Relaxed structures: Nb(110) on CaF2(111) (fluorite structure)

The metal film is strained to fit the substrate, and the learned potential PET-MAD placed it. DFT then relaxed the substrate's upper half and the film's two nearest planes, with the rest of the film rigid.

The substrate's slab alone (15 Ca and 30 F atoms), relaxed in r2SCAN+rVV10:
45
Lattice="5.7447 3.3167 0 -7.6596 6.6334 0 0 0 28.3397" pbc="T T F"
F 0.005 2.212 5.5
F -5.74 5.528 5.5
F -1.91 5.528 5.5
F 1.919 5.528 5.5
F -3.825 8.845 5.5
Ca -3.829 4.42 6.313
Ca 0.001 4.42 6.313
Ca 3.831 4.421 6.313
Ca -5.743 7.737 6.313
Ca -1.914 7.737 6.313
F -1.913 3.316 7.116
F 1.917 3.316 7.116
F -7.657 6.633 7.116
F -3.827 6.633 7.116
F 0.002 6.633 7.116
F 1.915 1.105 8.659
F -3.829 4.422 8.659
F 0.001 4.422 8.659
F 3.83 4.422 8.659
F -1.914 7.739 8.659
Ca 0 0 9.454
Ca -1.915 3.317 9.454
Ca 1.915 3.317 9.454
Ca -3.83 6.633 9.454
Ca 0 6.633 9.454
F 0 2.211 10.252
F 3.83 2.211 10.252
F -5.745 5.528 10.252
F -1.915 5.528 10.252
F 1.915 5.528 10.252
F -1.917 3.314 11.797
F 1.913 3.314 11.797
F -3.832 6.631 11.797
F -0.002 6.631 11.797
F -1.917 9.948 11.797
Ca -0.004 2.21 12.597
Ca 3.825 2.21 12.597
Ca -5.749 5.526 12.597
Ca -1.919 5.526 12.597
Ca 1.91 5.526 12.597
F 1.911 1.103 13.413
F -3.833 4.42 13.413
F -0.004 4.42 13.413
F 3.826 4.42 13.413
F -1.919 7.736 13.413

The strained film alone (32 Nb atoms), relaxed in r2SCAN+rVV10:
32
Lattice="5.7447 3.3167 0 -7.6596 6.6334 0 0 0 28.3397" pbc="T T F"
Nb 1.271 2.536 15.898
Nb -1.362 3.779 15.898
Nb 4.143 4.194 15.898
Nb -3.995 5.023 15.898
Nb 1.51 5.438 15.898
Nb -6.628 6.267 15.898
Nb -1.123 6.681 15.898
Nb -3.756 7.925 15.898
Nb -0.166 1.704 18.057
Nb -2.799 2.948 18.057
Nb 2.706 3.363 18.057
Nb 0.073 4.606 18.057
Nb -2.56 5.85 18.057
Nb -5.193 7.094 18.057
Nb 0.313 7.508 18.057
Nb -2.32 8.752 18.057
Nb 1.271 2.533 20.34
Nb -1.362 3.777 20.34
Nb 4.143 4.192 20.34
Nb -3.995 5.021 20.34
Nb 1.51 5.435 20.34
Nb -6.628 6.265 20.34
Nb -1.123 6.679 20.34
Nb -3.755 7.923 20.34
Nb -0.165 1.704 22.67
Nb -2.798 2.948 22.67
Nb 2.707 3.362 22.67
Nb 0.074 4.606 22.67
Nb -2.559 5.85 22.67
Nb -5.192 7.094 22.67
Nb 0.314 7.508 22.67
Nb -2.319 8.752 22.67
